Relaxed surfaces of Mg7FeVMo15O56 (P1)

Miller indices refer to the conventional cell with roughly a = 8.5 Å, b = 9.2 Å, c = 16.2 Å, alpha = 90.1°, beta = 96.8°, gamma = 90.2°. A slab's termination, or an adsorbate's site, needn't be the most stable one. Unless it was free, the lattice is the bulk crystal's, which may come from another functional.

A (010) slab with O added as an adsorbate (1 Fe, 7 Mg, 15 Mo, 57 O and 1 V atoms, net moment 7 μB), relaxed in r2SCAN+U with the first 24 atoms held:
81
Lattice="8.3709 0 0 1.9667 15.7369 0 0 0 24.8012" pbc="T T F"
O 7.809 3.575 6.109
O 4.574 11.494 6.087
O 1.028 0.285 6.165
O 6.165 8.106 6.171
O 6.577 5.492 7.606
Mo 4.493 12.143 7.636
O 3.371 13.433 7.585
Mo 7.724 4.227 7.658
Mo 1.458 0.519 7.771
Mo 6.617 8.386 7.763
O 1.511 2.27 8.018
O 8.259 7.811 8.036
O 6.698 10.142 7.964
O 5.077 15.702 8.041
O 0.943 4.99 8.138
O 6.102 12.876 8.118
O 3.762 10.817 8.832
O 7.006 2.901 8.877
Mg 1.339 6.829 8.916
Mg 7.57 11.687 8.905
Mg 6.498 14.7 8.938
O 2.002 15.637 8.93
Mg 2.4 3.796 8.99
O 5.218 7.799 8.961
O 3.091 5.719 9.317
O 9.289 10.829 9.348
O 8.25 13.579 9.318
O 4.184 2.982 9.361
O 5.593 0.539 9.535
O 2.391 8.411 9.478
Mo 5.656 2.246 9.901
Mo 2.423 10.121 9.85
Mo 4.505 6.517 10.08
Mo 9.684 14.363 10.064
O 2.468 13.161 10.406
O 5.664 5.327 10.453
O 8.701 6.519 10.711
O 6.783 11.283 10.713
O 5.547 14.335 10.736
O 1.719 3.438 10.804
O 2.803 10.361 11.532
O 6.082 2.503 11.592
O 4.064 7.307 11.567
O 9.275 15.137 11.568
O 3.112 1.448 11.868
O 8.275 9.299 11.886
V 2.046 2.612 12.203
Mo 7.136 10.513 12.234
Mo 8.233 6.266 12.366
Mo 5.093 14.092 12.4
O 8.07 4.538 12.667
O 4.991 12.367 12.712
O 0.485 1.823 12.774
O 6.715 7.01 12.775
O 3.557 14.798 12.808
O 5.667 9.696 12.9
Fe 7.135 2.874 13.242
Mg 3.86 10.733 13.188
Mg 4.921 7.777 13.294
Mg 10.176 15.654 13.261
O 2.774 3.784 13.386
O 7.938 11.753 13.357
O 1.156 6.908 13.508
O 6.396 14.738 13.535
O 6.719 1.086 14.057
O 3.445 8.943 14.068
O 5.754 3.8 14.171
O 4.195 6.185 14.247
O 2.549 11.773 14.226
O 9.357 14.134 14.283
Mo 4.107 4.441 14.51
Mo 9.307 12.385 14.554
Mo 5.173 0.311 14.719
O 8.562 2.738 14.733
Mo 1.869 8.262 14.676
O 9.113 9.547 14.758
O 4.031 1.558 14.87
O 3.695 4.222 16.121
O 2.048 7.63 16.224
O 8.904 12.156 16.167
O 7.365 15.399 16.253

A (010) slab with O2H added as an adsorbate (1 Fe, 1 H, 7 Mg, 15 Mo, 58 O and 1 V atoms, net moment 4 μB), relaxed in r2SCAN+U with the first 24 atoms held:
83
Lattice="8.3709 0 0 1.9667 15.7369 0 0 0 24.8012" pbc="T T F"
O 7.809 3.575 6.109
O 4.574 11.494 6.087
O 1.028 0.285 6.165
O 6.165 8.106 6.171
O 6.577 5.492 7.606
Mo 4.493 12.143 7.636
O 3.371 13.433 7.585
Mo 7.724 4.227 7.658
Mo 1.458 0.519 7.771
Mo 6.617 8.386 7.763
O 1.511 2.27 8.018
O 8.259 7.811 8.036
O 6.698 10.142 7.964
O 5.077 15.702 8.041
O 0.943 4.99 8.138
O 6.102 12.876 8.118
O 3.762 10.817 8.832
O 7.006 2.901 8.877
Mg 1.339 6.829 8.916
Mg 7.57 11.687 8.905
Mg 6.498 14.7 8.938
O 2.002 15.637 8.93
Mg 2.4 3.796 8.99
O 5.218 7.799 8.961
O 3.088 5.715 9.334
O 8.248 13.584 9.32
O 4.197 3.005 9.423
O 9.288 10.825 9.352
O 2.394 8.41 9.474
O 5.582 0.554 9.571
Mo 5.674 2.26 9.94
Mo 2.425 10.119 9.851
Mo 4.504 6.523 10.085
Mo 9.686 14.364 10.066
O 2.466 13.156 10.404
O 5.669 5.342 10.468
O 1.598 3.375 10.723
O 8.685 6.535 10.699
O 6.797 11.283 10.727
O 5.516 14.29 10.713
O 2.807 10.353 11.533
O 6.117 2.512 11.634
O 4.062 7.322 11.567
O 9.281 15.131 11.575
O 3.006 1.342 11.737
O 8.277 9.304 11.916
V 1.978 2.536 12.099
Mo 7.135 10.516 12.253
Mo 8.222 6.263 12.353
Mo 5.086 14.078 12.385
O 8.034 4.537 12.63
O 4.992 12.356 12.727
O 0.479 1.844 12.811
O 6.719 7.022 12.792
O 3.555 14.776 12.822
O 5.664 9.695 12.909
O 2.877 3.757 13.159
Mg 3.851 10.716 13.196
Fe 7.209 2.851 13.291
Mg 4.922 7.769 13.294
Mg 10.192 15.683 13.255
O 7.936 11.749 13.39
O 1.172 6.86 13.489
O 6.422 14.737 13.483
O 6.724 1.095 14.09
O 3.444 8.916 14.08
O 5.75 3.755 14.217
O 4.188 6.13 14.198
O 2.529 11.759 14.22
O 9.372 14.16 14.294
Mo 4.076 4.382 14.393
Mo 9.307 12.412 14.561
Mo 5.159 0.313 14.679
Mo 1.884 8.19 14.685
O 3.988 1.544 14.789
O 9.103 9.442 14.816
O 8.453 3.506 15.091
O 1 2.666 15.522
H 1.73 3.233 15.904
O 3.389 4.093 15.93
O 2.091 7.511 16.213
O 8.913 12.17 16.175
O 7.299 15.403 16.222

A (010) slab with O2H added as an adsorbate (1 Fe, 1 H, 7 Mg, 15 Mo, 58 O and 1 V atoms, net moment 2 μB), relaxed in r2SCAN+U with the first 24 atoms held:
83
Lattice="8.3709 0 0 1.9667 15.7369 0 0 0 24.8012" pbc="T T F"
O 7.809 3.575 6.109
O 4.574 11.494 6.087
O 1.028 0.285 6.165
O 6.165 8.106 6.171
O 6.577 5.492 7.606
Mo 4.493 12.143 7.636
O 3.371 13.433 7.585
Mo 7.724 4.227 7.658
Mo 1.458 0.519 7.771
Mo 6.617 8.386 7.763
O 1.511 2.27 8.018
O 8.259 7.811 8.036
O 6.698 10.142 7.964
O 5.077 15.702 8.041
O 0.943 4.99 8.138
O 6.102 12.876 8.118
O 3.762 10.817 8.832
O 7.006 2.901 8.877
Mg 1.339 6.829 8.916
Mg 7.57 11.687 8.905
Mg 6.498 14.7 8.938
O 2.002 15.637 8.93
Mg 2.4 3.796 8.99
O 5.218 7.799 8.961
O 3.09 5.719 9.342
O 8.24 13.574 9.346
O 4.168 2.986 9.433
O 9.289 10.832 9.36
O 2.385 8.413 9.488
O 5.596 0.518 9.558
Mo 5.663 2.238 9.928
Mo 2.426 10.124 9.855
Mo 4.508 6.524 10.089
Mo 9.669 14.386 10.075
O 2.456 13.184 10.417
O 5.676 5.351 10.477
O 1.563 3.446 10.737
O 8.696 6.486 10.721
O 6.773 11.285 10.722
O 5.484 14.301 10.716
O 2.812 10.366 11.536
O 6.061 2.467 11.604
O 4.07 7.327 11.574
O 9.286 15.163 11.588
O 2.893 1.376 11.728
O 8.273 9.322 11.904
V 1.947 2.618 12.11
Mo 7.13 10.53 12.248
Mo 8.224 6.217 12.369
Mo 5.083 14.094 12.392
O 8.049 4.489 12.691
O 4.997 12.375 12.749
O 6.736 7.006 12.794
O 0.443 1.913 12.874
O 5.665 9.705 12.922
O 3.562 14.805 12.852
O 2.944 3.797 13.127
Mg 3.848 10.729 13.201
Mg 4.938 7.782 13.288
Mg 10.195 15.705 13.261
Fe 7.314 2.872 13.41
O 7.937 11.779 13.366
O 6.441 14.788 13.445
O 1.172 6.86 13.486
O 6.777 1.151 14.121
O 3.435 8.911 14.069
O 5.859 3.718 14.183
O 4.302 6.096 14.19
O 2.519 11.788 14.21
O 9.347 14.195 14.295
Mo 4.171 4.355 14.361
Mo 9.295 12.441 14.547
Mo 5.18 0.372 14.631
O 4.024 1.622 14.694
Mo 1.859 8.212 14.667
O 9.086 9.473 14.788
O 8.65 3.567 15.201
O 1.125 2.689 15.708
H 1.943 3.217 15.947
O 3.493 4.088 15.902
O 2.063 7.542 16.199
O 8.889 12.184 16.155
O 7.256 15.468 16.18

A (010) slab with O2H added as an adsorbate (1 Fe, 1 H, 7 Mg, 15 Mo, 58 O and 1 V atoms, net moment 4 μB), relaxed in r2SCAN+U with the first 24 atoms held:
83
Lattice="8.3709 0 0 1.9667 15.7369 0 0 0 24.8012" pbc="T T F"
O 7.809 3.575 6.109
O 4.574 11.494 6.087
O 1.028 0.285 6.165
O 6.165 8.106 6.171
O 6.577 5.492 7.606
Mo 4.493 12.143 7.636
O 3.371 13.433 7.585
Mo 7.724 4.227 7.658
Mo 1.458 0.519 7.771
Mo 6.617 8.386 7.763
O 1.511 2.27 8.018
O 8.259 7.811 8.036
O 6.698 10.142 7.964
O 5.077 15.702 8.041
O 0.943 4.99 8.138
O 6.102 12.876 8.118
O 3.762 10.817 8.832
O 7.006 2.901 8.877
Mg 1.339 6.829 8.916
Mg 7.57 11.687 8.905
Mg 6.498 14.7 8.938
O 2.002 15.637 8.93
Mg 2.4 3.796 8.99
O 5.218 7.799 8.961
O 3.089 5.715 9.332
O 9.287 10.827 9.349
O 8.246 13.586 9.331
O 4.199 3.011 9.44
O 2.394 8.411 9.472
O 5.58 0.556 9.577
Mo 2.424 10.12 9.848
Mo 5.678 2.262 9.949
Mo 4.503 6.523 10.084
Mo 9.687 14.368 10.07
O 2.466 13.16 10.408
O 5.67 5.346 10.469
O 1.577 3.37 10.711
O 8.685 6.541 10.701
O 6.783 11.274 10.718
O 5.505 14.281 10.705
O 2.8 10.353 11.531
O 6.129 2.51 11.642
O 4.055 7.319 11.568
O 9.294 15.145 11.577
O 2.996 1.332 11.702
O 8.264 9.299 11.912
V 1.98 2.53 12.08
Mo 7.122 10.512 12.247
Mo 8.211 6.269 12.351
Mo 5.092 14.067 12.38
O 8.021 4.543 12.622
O 4.994 12.345 12.721
O 0.495 1.848 12.819
O 6.705 7.024 12.784
O 3.569 14.772 12.838
O 5.653 9.69 12.91
O 2.914 3.759 13.108
Mg 3.843 10.717 13.194
Fe 7.223 2.854 13.309
Mg 4.91 7.769 13.295
Mg 10.209 15.685 13.261
O 7.928 11.751 13.373
O 1.151 6.873 13.496
O 6.448 14.714 13.456
O 6.748 1.098 14.105
O 3.428 8.917 14.076
O 5.745 3.75 14.227
O 4.189 6.125 14.206
O 2.522 11.767 14.214
O 9.352 14.161 14.28
Mo 4.071 4.376 14.376
Mo 9.295 12.411 14.548
Mo 5.183 0.287 14.662
O 3.998 1.505 14.74
Mo 1.857 8.215 14.681
O 9.091 9.484 14.794
O 8.524 3.541 15.04
O 1.025 2.691 15.538
H 1.81 3.249 15.841
O 3.33 4.064 15.889
O 2.053 7.556 16.218
O 8.895 12.17 16.161
O 7.295 15.386 16.211

A (010) slab (1 Fe, 7 Mg, 15 Mo, 56 O and 1 V atoms, net moment 5 μB), relaxed in r2SCAN+U with the first 24 atoms held:
80
Lattice="8.3709 0 0 1.9667 15.7369 0 0 0 24.8012" pbc="T T F"
O 7.809 3.575 6.109
O 4.574 11.494 6.087
O 1.028 0.285 6.165
O 6.165 8.106 6.171
O 6.577 5.492 7.606
Mo 4.493 12.143 7.636
O 3.371 13.433 7.585
Mo 7.724 4.227 7.658
Mo 1.458 0.519 7.771
Mo 6.617 8.386 7.763
O 1.511 2.27 8.018
O 8.259 7.811 8.036
O 6.698 10.142 7.964
O 5.077 15.702 8.041
O 0.943 4.99 8.138
O 6.102 12.876 8.118
O 3.762 10.817 8.832
O 7.006 2.901 8.877
Mg 1.339 6.829 8.916
Mg 7.57 11.687 8.905
Mg 6.498 14.7 8.938
O 2.002 15.637 8.93
Mg 2.4 3.796 8.99
O 5.218 7.799 8.961
O 4.182 2.974 9.32
O 3.095 5.721 9.311
O 8.249 13.585 9.339
O 9.293 10.836 9.354
O 5.593 0.544 9.515
O 2.389 8.412 9.482
Mo 5.647 2.247 9.877
Mo 2.426 10.122 9.855
Mo 4.51 6.512 10.077
Mo 9.689 14.371 10.075
O 5.663 5.313 10.442
O 2.471 13.168 10.422
O 8.72 6.5 10.711
O 6.785 11.282 10.711
O 5.552 14.335 10.732
O 1.714 3.45 10.806
O 2.818 10.362 11.533
O 6.056 2.505 11.581
O 4.077 7.301 11.567
O 9.299 15.174 11.57
O 3.06 1.412 11.855
O 8.295 9.314 11.88
V 2.034 2.611 12.208
Mo 7.153 10.522 12.234
Mo 8.259 6.256 12.369
Mo 5.114 14.098 12.401
O 8.087 4.531 12.692
O 5.014 12.373 12.718
O 6.745 7.014 12.759
O 3.58 14.799 12.822
O 0.501 1.9 12.866
O 5.69 9.698 12.908
Fe 7.157 2.828 13.134
Mg 3.88 10.734 13.189
Mg 4.948 7.771 13.292
O 7.962 11.771 13.343
Mg 10.227 15.706 13.26
O 2.874 3.762 13.358
O 1.181 6.907 13.504
O 6.431 14.744 13.52
O 6.753 1.109 14.052
O 3.463 8.933 14.063
O 5.871 3.758 14.18
O 4.295 6.141 14.226
O 2.565 11.782 14.214
O 9.389 14.165 14.263
Mo 4.203 4.397 14.485
Mo 9.329 12.417 14.536
Mo 5.214 0.317 14.703
Mo 1.883 8.264 14.674
O 9.125 9.546 14.76
O 4.07 1.563 14.851
O 3.772 4.192 16.094
O 8.92 12.189 16.147
O 2.067 7.627 16.219
O 7.407 15.407 16.238
